Relaxed structures: C2/c Li3TaO4(001) on Amm2 La4O4Se3(100)

3 cells of Li3TaO4(001) on 4 of La4O4Se3(100), with [100] along [010]; the film is strained by +3.7% and −2.9% in the plane and +0.2% along its normal. The learned potential PET-MAD placed the film on the substrate, for up to three pairs of terminations. DFT then relaxed up to 6 Å on each side of the interface, with the rest of the substrate held and the rest of the film rigid, and the same atoms of each slab alone.

The interface (48 La, 90 Li, 168 O, 36 Se and 30 Ta atoms), relaxed in r2SCAN+rVV10:
372
Lattice="-8.1841 0 0 -4.092 -13.1573 0 0 0 60.48" pbc="T T F"
Se -8.181 -8.927 6.94
Se -4.089 -8.927 6.94
La -10.234 -6.597 7.224
La -6.142 -6.597 7.224
O -8.185 -5.434 7.174
O -4.093 -5.434 7.174
La -10.232 -10.689 8.84
La -6.14 -10.689 8.84
O -8.183 -11.76 9.035
O -4.091 -11.76 9.035
La -8.188 -4.138 9.101
La -4.096 -4.138 9.101
O -6.139 -5.304 9.153
O -2.047 -5.304 9.153
Se -8.185 -8.402 9.744
Se -4.093 -8.402 9.744
Se -6.136 -1.778 9.849
Se -2.045 -1.778 9.849
La -8.185 -12.825 11.062
La -4.093 -12.825 11.062
O -10.231 -11.56 11.128
O -6.139 -11.56 11.128
La -6.139 -6.443 11.243
La -2.046 -6.443 11.243
O -8.187 -5.097 11.218
O -4.095 -5.097 11.218
Se -8.184 -8.444 12.376
Se -4.092 -8.444 12.376
Se -6.138 -1.865 12.376
Se -2.046 -1.865 12.376
O -8.184 -11.976 13.32
O -4.092 -11.976 13.32
O -6.138 -5.397 13.32
O -2.046 -5.397 13.32
La -10.23 -10.715 13.381
La -6.138 -10.715 13.381
La -8.184 -4.137 13.381
La -4.092 -4.137 13.381
O -10.23 -12.015 15.4
O -6.138 -12.015 15.4
Se -8.184 -9.078 15.4
Se -4.092 -9.078 15.4
La -6.138 -6.579 15.4
La -2.046 -6.579 15.4
O -8.184 -5.436 15.4
O -4.092 -5.436 15.4
Se -6.138 -2.5 15.4
Se -2.046 -2.5 15.4
La -4.092 0 15.4
La 0 0 15.4
La -10.23 -10.715 17.419
La -6.138 -10.715 17.419
La -8.184 -4.137 17.419
La -4.092 -4.137 17.419
O -8.184 -11.976 17.48
O -4.092 -11.976 17.48
O -6.138 -5.397 17.48
O -2.046 -5.397 17.48
Se -8.184 -8.444 18.424
Se -4.092 -8.444 18.424
Se -6.138 -1.865 18.424
Se -2.046 -1.865 18.424
La -8.184 -12.917 19.667
La -4.092 -12.917 19.667
O -10.23 -11.626 19.667
O -6.138 -11.626 19.667
La -6.138 -6.339 19.667
La -2.046 -6.339 19.667
O -8.184 -5.048 19.667
O -4.092 -5.048 19.667
Se -8.184 -8.444 20.911
Se -4.092 -8.444 20.911
Se -6.138 -1.865 20.911
Se -2.046 -1.865 20.911
O -8.184 -11.976 21.854
O -4.092 -11.976 21.854
La -10.23 -10.715 21.915
La -6.138 -10.715 21.915
O -6.138 -5.397 21.854
O -2.046 -5.397 21.854
La -8.184 -4.137 21.915
La -4.092 -4.137 21.915
O -10.23 -12.015 23.934
O -6.138 -12.015 23.934
Se -8.184 -9.078 23.934
Se -4.092 -9.078 23.934
La -6.138 -6.579 23.934
La -2.046 -6.579 23.934
O -8.184 -5.436 23.934
O -4.092 -5.436 23.934
Se -6.138 -2.5 23.934
Se -2.046 -2.5 23.934
La -4.092 0 23.934
La 0 0 23.934
O -8.184 -11.976 26.015
O -4.092 -11.976 26.015
La -10.23 -10.715 25.953
La -6.138 -10.715 25.953
O -6.138 -5.397 26.015
O -2.046 -5.397 26.015
La -8.184 -4.137 25.953
La -4.092 -4.137 25.953
Se -6.138 -1.806 26.743
Se -2.049 -1.795 26.803
Se -8.184 -8.516 27.063
Se -4.093 -8.515 27.063
La -8.178 -12.963 28.171
La -4.103 -12.962 28.187
O -10.235 -11.653 28.197
O -6.137 -11.631 28.195
O -8.19 -4.994 28.191
O -4.087 -4.993 28.194
La -6.14 -6.257 28.29
La -2.045 -6.264 28.28
Se -6.14 -1.87 29.188
Se -2.056 -1.839 29.309
Se -8.184 -8.364 29.556
Se -4.095 -8.36 29.558
La -10.243 -10.721 30.345
La -6.131 -10.713 30.333
O -6.137 -5.123 30.275
O -2.048 -5.13 30.287
O -8.161 -11.938 30.423
La -8.199 -4.029 30.398
La -4.078 -4.038 30.398
O -4.122 -11.916 30.452
Se -6.153 -2.22 32.047
Se -1.994 -2.005 32.075
O -10.247 -11.672 32.429
La -8.271 -13.047 32.593
O -6.146 -11.43 32.603
La -12.145 -12.899 32.81
Li -10.171 -10.627 34.121
O -10.333 -8.634 34.191
O -2.074 -5.015 34.211
Li -2.381 -3.155 34.244
Ta -6.382 -11.01 34.508
O -6.242 -9.088 34.539
O -5.963 -0.498 34.525
O -8.297 -10.98 34.574
Li -8.295 -8.861 34.643
Li -4.258 -8.867 34.633
Li -8.268 -4.704 34.625
O -6.325 -4.381 34.627
O -6.563 -13.002 34.719
O -4.263 -11.17 34.678
Li -6.161 -7.039 34.662
O -4.197 -6.811 34.739
Ta -2.32 -6.811 34.732
Ta -6.362 -2.461 34.653
O -8.223 -2.339 34.745
O -8.333 -6.851 34.843
Li -4.444 -4.764 34.828
O -4.213 -2.667 34.845
Li -8.516 -12.825 35.288
Li -1.25 -1.117 35.437
O -6.17 -11.035 36.569
O -10.303 -6.831 36.634
O -10.367 -11.141 36.655
Ta -4.045 -11.055 36.677
Li -8.445 -10.841 36.654
O -4.146 -9.147 36.741
Li -6.168 -8.989 36.702
O -6.276 -6.83 36.742
Li -6.261 -4.537 36.651
O -2.135 -2.459 36.692
O -6.148 -2.424 36.651
Ta -4.009 -2.305 36.736
Li -6.26 -0.26 36.682
Li -6.493 -12.923 36.837
Li -10.394 -8.95 36.811
O -8.316 -8.831 36.842
Li -4.339 -7.008 36.786
Ta -8.118 -6.673 36.773
O -8.299 -4.788 36.817
Li -8.337 -2.762 36.798
O -0.157 -0.02 36.812
O -4.145 -4.495 36.856
Li -2.08 -4.535 36.93
O -4.211 -0.434 36.918
O -4.208 -11.326 38.655
O -8.306 -10.984 38.73
O -8.328 -6.973 38.727
O -4.195 -2.641 38.708
Li -6.274 -2.452 38.737
O -8.311 -2.222 38.746
Li -8.228 -13.093 38.796
Li -6.267 -11.166 38.762
Ta -8.43 -9.106 38.815
Li -4.106 -8.811 38.794
Li -2.225 -6.863 38.825
O -4.212 -6.647 38.779
Ta -4.347 -4.751 38.792
Li -8.174 -4.419 38.836
Ta -0.251 -0.335 38.77
Li -10.34 -11.235 38.871
O -6.328 -8.953 38.93
O -10.301 -8.947 38.865
Li -6.219 -6.852 38.929
O -6.211 -4.593 38.854
O -2.219 -4.596 38.931
Li -2.146 -2.451 38.922
O -6.345 -0.17 38.927
O -2.114 -0.119 38.861
Li -4.211 -11.212 40.755
O -8.21 -8.949 40.772
O -4.257 -8.941 40.833
Li -8.303 -6.826 40.755
O -8.349 -4.555 40.833
O -4.118 -4.564 40.772
Li -4.211 -2.44 40.755
O -8.21 -0.178 40.772
O -4.257 -0.169 40.833
Li -6.372 -13.145 40.876
Li -8.24 -11.249 40.935
O -6.241 -11.017 40.934
Ta -6.116 -9.129 40.913
Li -10.464 -8.76 40.876
Li -4.148 -6.863 40.935
O -2.149 -6.631 40.934
Ta -2.024 -4.743 40.913
Li -6.372 -4.374 40.876
Li -8.24 -2.478 40.935
O -6.241 -2.245 40.934
Ta -6.116 -0.357 40.913
O -10.322 -11.334 40.969
O -6.23 -6.948 40.969
O -2.138 -2.562 40.969
O -6.269 -8.804 42.85
O -2.177 -4.418 42.85
O -6.269 -0.033 42.85
Li -6.119 -11.379 42.943
Ta -10.474 -11.009 42.905
O -10.347 -9.122 42.887
Li -8.35 -8.888 42.88
Li -10.211 -6.993 42.943
Ta -6.382 -6.623 42.905
O -6.255 -4.736 42.887
Li -4.258 -4.502 42.88
Li -6.119 -2.607 42.943
Ta -2.29 -2.238 42.905
O -2.163 -0.35 42.887
Li -0.166 -0.117 42.88
O -8.381 -11.191 43.048
O -4.149 -11.199 42.985
O -8.241 -6.813 42.985
O -4.289 -6.806 43.048
O -8.381 -2.42 43.048
O -4.149 -2.427 42.985
Li -4.19 -8.921 43.063
Li -8.282 -4.535 43.063
Li -4.19 -0.15 43.063
O -10.259 -11.191 44.896
Li -6.261 -8.933 44.877
O -6.167 -6.805 44.896
Li -2.169 -4.547 44.877
O -2.075 -2.42 44.896
Li -6.261 -0.161 44.877
Li -4.328 -11.378 45
O -6.306 -11.172 44.951
Ta -8.169 -11.01 45.035
Li -8.42 -6.992 45
O -2.214 -6.787 44.951
Ta -4.077 -6.624 45.035
Li -4.328 -2.606 45
O -6.306 -2.401 44.951
Ta -8.169 -2.238 45.035
O -8.276 -9.122 45.06
Li -10.283 -8.886 45.06
O -4.181 -8.804 45.09
O -4.184 -4.736 45.06
Li -6.191 -4.5 45.06
O -8.273 -4.418 45.09
O -8.276 -0.35 45.06
Li -2.099 -0.114 45.06
O -4.181 -0.033 45.09
O -8.317 -11.34 46.975
Li -10.397 -11.246 47.007
O -4.226 -11.017 47.007
Ta -4.335 -9.127 47.028
O -4.225 -6.954 46.975
Li -6.305 -6.86 47.007
O -8.318 -6.632 47.007
Ta -8.427 -4.741 47.028
O -8.317 -2.568 46.975
Li -2.213 -2.474 47.007
O -4.226 -2.246 47.007
Ta -4.335 -0.355 47.028
Li -12.26 -13.141 47.064
O -6.197 -8.966 47.112
Li -8.168 -8.755 47.064
O -2.105 -4.58 47.112
Li -4.076 -4.369 47.064
O -6.197 -0.194 47.112
Li -6.241 -11.206 47.186
O -10.427 -8.947 47.171
Li -2.149 -6.82 47.186
O -6.335 -4.561 47.171
Li -6.241 -2.434 47.186
O -2.243 -0.176 47.171
Li -8.306 -11.213 48.995
O -4.125 -8.95 49.012
Li -4.214 -6.828 48.995
O -8.217 -4.564 49.012
Li -8.306 -2.442 48.995
O -4.125 -0.179 49.012
Li -4.152 -11.254 49.142
O -8.337 -8.957 49.064
Li -6.378 -8.796 49.13
Li -8.244 -6.868 49.142
O -4.245 -4.571 49.064
Li -2.286 -4.41 49.13
Li -4.152 -2.482 49.142
O -0.153 -0.185 49.064
Li -6.378 -0.024 49.13
O -6.223 -11.357 49.212
O -10.327 -11.004 49.173
Ta -10.199 -9.116 49.153
O -10.316 -6.971 49.212
O -6.235 -6.619 49.173
Ta -6.107 -4.73 49.153
O -6.223 -2.586 49.212
O -2.143 -2.233 49.173
Ta -2.015 -0.344 49.153
O -6.295 -9.157 51.126
Li -4.293 -8.936 51.057
O -10.339 -8.8 51.099
O -2.203 -4.771 51.126
Li -8.385 -4.55 51.057
O -6.247 -4.415 51.099
O -6.295 -0.385 51.126
Li -4.293 -0.164 51.057
O -2.155 -0.029 51.099
Li -10.181 -11.412 51.155
O -8.281 -11.232 51.215
Ta -6.436 -11.05 51.185
Li -6.089 -7.026 51.155
O -4.189 -6.846 51.215
Ta -2.344 -6.664 51.185
Li -1.997 -2.64 51.155
O -8.281 -2.46 51.215
Ta -6.436 -2.278 51.185
O -4.229 -11.13 51.253
Li -8.306 -8.968 51.34
O -8.321 -6.745 51.253
Li -4.214 -4.582 51.34
O -4.229 -2.359 51.253
Li -0.122 -0.196 51.34
O -6.202 -11.197 53.101
Ta -3.982 -11.094 53.142
O -10.295 -6.811 53.101
Ta -8.075 -6.708 53.142
O -6.203 -2.425 53.101
Ta -3.982 -2.322 53.142
O -10.303 -11.093 53.199
O -6.211 -6.707 53.199
O -2.119 -2.321 53.199
Li -8.421 -11.644 53.316
Li -10.151 -9 53.299
Li -4.329 -7.259 53.316
Li -6.059 -4.614 53.299
Li -8.421 -2.873 53.316
Li -1.967 -0.228 53.299
Li -6.309 -9.088 53.402
Li -2.217 -4.702 53.402
Li -6.309 -0.316 53.402
O -4.162 -12.944 53.542
O -8.254 -8.558 53.542
O -4.162 -4.172 53.542
O -4.273 -9.248 53.577
O -8.365 -4.862 53.577
O -4.273 -0.477 53.577

The strained slab of C2/c Li3TaO4(001) alone (90 Li, 120 O and 30 Ta atoms), relaxed in r2SCAN+rVV10:
240
Lattice="-8.1841 0 0 -4.092 -13.1573 0 0 0 33.6" pbc="T T F"
O -6.286 -12.956 7.227
O -6.19 -9.254 7.207
O -10.377 -8.571 7.235
O -2.095 -4.869 7.203
O -6.287 -4.182 7.218
O -6.188 -0.483 7.203
Li -10.218 -11.64 7.445
Li -4.142 -9.092 7.359
Li -6.126 -7.254 7.445
Li -8.231 -4.71 7.351
Li -2.033 -2.87 7.444
Li -4.141 -0.322 7.353
Li -8.471 -9.009 7.463
Li -4.387 -4.626 7.459
Li -0.292 -0.239 7.461
O -8.323 -11.105 7.565
Ta -6.459 -11.107 7.625
O -4.23 -6.719 7.563
Ta -2.366 -6.72 7.624
O -8.324 -2.331 7.565
Ta -6.46 -2.335 7.622
O -4.263 -11.197 7.664
O -8.353 -6.811 7.663
O -4.262 -2.426 7.662
Li -10.325 -8.976 9.428
Li -2.145 -0.199 9.442
O -10.358 -11.227 9.545
O -6.229 -11.144 9.514
O -6.266 -6.841 9.546
O -2.136 -6.752 9.513
Li -6.24 -4.577 9.454
O -2.174 -2.456 9.545
O -6.229 -2.373 9.511
Li -8.448 -11.421 9.605
Ta -4.019 -11.049 9.584
O -4.163 -9.157 9.636
Li -4.355 -7.028 9.603
Ta -8.11 -6.662 9.583
O -8.254 -4.769 9.637
Li -8.448 -2.642 9.602
Ta -4.019 -2.278 9.582
O -4.163 -0.386 9.637
Li -6.172 -8.943 9.699
O -8.296 -8.803 9.668
Li -2.079 -4.557 9.7
O -4.204 -4.418 9.668
Li -6.173 -0.172 9.7
O -0.111 -0.033 9.668
O -4.235 -11.36 11.548
O -8.327 -6.973 11.547
O -4.235 -2.587 11.547
Li -6.304 -11.252 11.619
O -8.314 -11.014 11.591
Ta -8.44 -9.126 11.614
Li -4.084 -8.783 11.637
Li -2.21 -6.867 11.618
O -4.221 -6.628 11.592
Ta -4.346 -4.74 11.614
Li -8.177 -4.397 11.638
Li -6.302 -2.479 11.619
O -8.314 -2.243 11.592
Ta -0.255 -0.355 11.614
Li -4.085 -0.018 11.639
O -10.302 -8.97 11.695
O -6.21 -4.583 11.692
O -2.118 -0.199 11.693
Li -10.337 -11.218 11.779
O -6.331 -8.958 11.752
Li -6.245 -6.834 11.779
O -2.239 -4.572 11.752
Li -2.154 -2.446 11.778
O -6.331 -0.187 11.752
Li -4.214 -11.218 13.581
O -8.213 -8.956 13.599
Li -8.306 -6.833 13.581
O -4.121 -4.57 13.599
Li -4.214 -2.447 13.581
O -8.213 -0.185 13.599
Li -6.375 -13.152 13.702
Ta -6.119 -9.136 13.74
O -4.26 -8.947 13.66
Li -10.467 -8.766 13.702
Ta -2.027 -4.75 13.74
O -8.351 -4.562 13.66
Li -6.375 -4.381 13.702
Ta -6.119 -0.364 13.74
O -4.26 -0.176 13.66
O -10.325 -11.34 13.795
Li -8.242 -11.256 13.761
O -6.244 -11.024 13.76
O -6.233 -6.955 13.795
Li -4.151 -6.87 13.761
O -2.152 -6.638 13.76
O -2.141 -2.569 13.795
Li -8.242 -2.484 13.761
O -6.244 -2.252 13.76
Ta -10.477 -11.016 15.731
O -10.35 -9.129 15.713
Li -8.353 -8.895 15.706
O -6.272 -8.811 15.676
Ta -6.385 -6.63 15.731
O -6.258 -4.743 15.713
Li -4.261 -4.509 15.706
O -2.18 -4.425 15.676
Ta -2.293 -2.244 15.731
O -2.166 -0.357 15.713
Li -0.169 -0.123 15.706
O -6.272 -0.039 15.676
Li -6.122 -11.386 15.77
O -4.151 -11.205 15.812
Li -10.214 -7 15.77
O -8.243 -6.82 15.812
Li -6.122 -2.614 15.77
O -4.151 -2.434 15.812
O -8.384 -11.198 15.875
Li -4.193 -8.928 15.889
O -4.292 -6.812 15.875
Li -8.285 -4.542 15.889
O -8.384 -2.427 15.875
Li -4.193 -0.156 15.889
O -10.262 -11.198 17.722
Li -6.264 -8.94 17.704
O -6.17 -6.812 17.722
Li -2.172 -4.554 17.704
O -2.078 -2.426 17.722
Li -6.264 -0.168 17.704
Li -4.331 -11.385 17.826
O -6.309 -11.179 17.778
Li -8.423 -6.999 17.826
O -2.217 -6.793 17.778
Li -4.331 -2.613 17.826
O -6.309 -2.408 17.778
Ta -8.172 -11.017 17.862
O -8.279 -9.128 17.886
Li -10.286 -8.893 17.886
O -4.184 -8.811 17.917
Ta -4.08 -6.631 17.862
O -4.187 -4.742 17.886
Li -6.194 -4.507 17.886
O -8.276 -4.425 17.917
Ta -8.172 -2.245 17.862
O -8.279 -0.357 17.886
Li -2.102 -0.121 17.886
O -4.184 -0.039 17.917
Li -10.4 -11.253 19.833
O -8.32 -11.347 19.801
O -4.229 -11.024 19.833
O -4.228 -6.961 19.801
Li -6.308 -6.867 19.833
O -8.321 -6.638 19.833
O -8.32 -2.575 19.801
Li -2.216 -2.481 19.833
O -4.229 -2.252 19.833
Li -12.263 -13.148 19.89
Ta -4.338 -9.134 19.855
O -6.2 -8.972 19.938
Li -8.171 -8.762 19.89
Ta -8.43 -4.748 19.855
O -2.108 -4.586 19.938
Li -4.079 -4.376 19.89
Ta -4.338 -0.362 19.855
O -6.2 -0.201 19.938
Li -6.244 -11.212 20.012
O -10.43 -8.954 19.997
Li -2.152 -6.826 20.012
O -6.338 -4.568 19.997
Li -6.244 -2.441 20.012
O -2.245 -0.182 19.997
Li -8.309 -11.22 21.821
O -4.128 -8.957 21.838
Li -4.217 -6.834 21.821
O -8.22 -4.571 21.838
Li -8.309 -2.449 21.821
O -4.128 -0.185 21.838
O -8.34 -8.964 21.89
O -4.248 -4.578 21.89
O -0.156 -0.192 21.89
O -6.226 -11.364 22.039
Li -4.154 -11.26 21.969
O -10.33 -11.011 22
Ta -10.202 -9.122 21.979
Li -6.381 -8.802 21.956
O -10.319 -6.978 22.039
Li -8.246 -6.875 21.969
O -6.238 -6.625 22
Ta -6.11 -4.737 21.979
Li -2.289 -4.417 21.956
O -6.226 -2.592 22.039
Li -4.154 -2.489 21.969
O -2.146 -2.239 22
Ta -2.018 -0.351 21.979
Li -6.381 -0.031 21.956
Li -4.295 -8.942 23.884
O -10.342 -8.807 23.925
Li -8.387 -4.557 23.884
O -6.25 -4.421 23.925
Li -4.295 -0.171 23.884
O -2.158 -0.035 23.925
Li -10.184 -11.418 23.981
O -8.284 -11.239 24.042
Ta -6.439 -11.057 24.011
O -6.298 -9.164 23.952
Li -6.092 -7.033 23.981
O -4.192 -6.853 24.042
Ta -2.347 -6.671 24.011
O -2.206 -4.778 23.952
Li -2 -2.647 23.981
O -8.284 -2.467 24.042
Ta -6.439 -2.285 24.011
O -6.298 -0.392 23.952
O -4.232 -11.137 24.079
O -8.324 -6.751 24.079
O -4.232 -2.365 24.079
Li -8.309 -8.974 24.166
Li -4.217 -4.589 24.166
Li -0.125 -0.203 24.166
O -6.205 -11.203 25.927
O -10.297 -6.818 25.927
O -6.205 -2.432 25.927
O -10.306 -11.099 26.025
Ta -3.985 -11.1 25.968
Ta -8.077 -6.715 25.968
O -6.214 -6.714 26.025
Ta -3.985 -2.329 25.968
O -2.122 -2.328 26.025
Li -8.424 -11.651 26.142
Li -10.154 -9.007 26.125
Li -4.332 -7.265 26.142
Li -6.062 -4.621 26.125
Li -8.424 -2.879 26.142
Li -1.969 -0.235 26.125
Li -6.312 -9.094 26.229
Li -2.22 -4.708 26.229
Li -6.312 -0.323 26.229
O -4.165 -12.951 26.368
O -4.276 -9.255 26.403
O -8.257 -8.565 26.368
O -8.367 -4.869 26.403
O -4.165 -4.179 26.368
O -4.276 -0.483 26.403
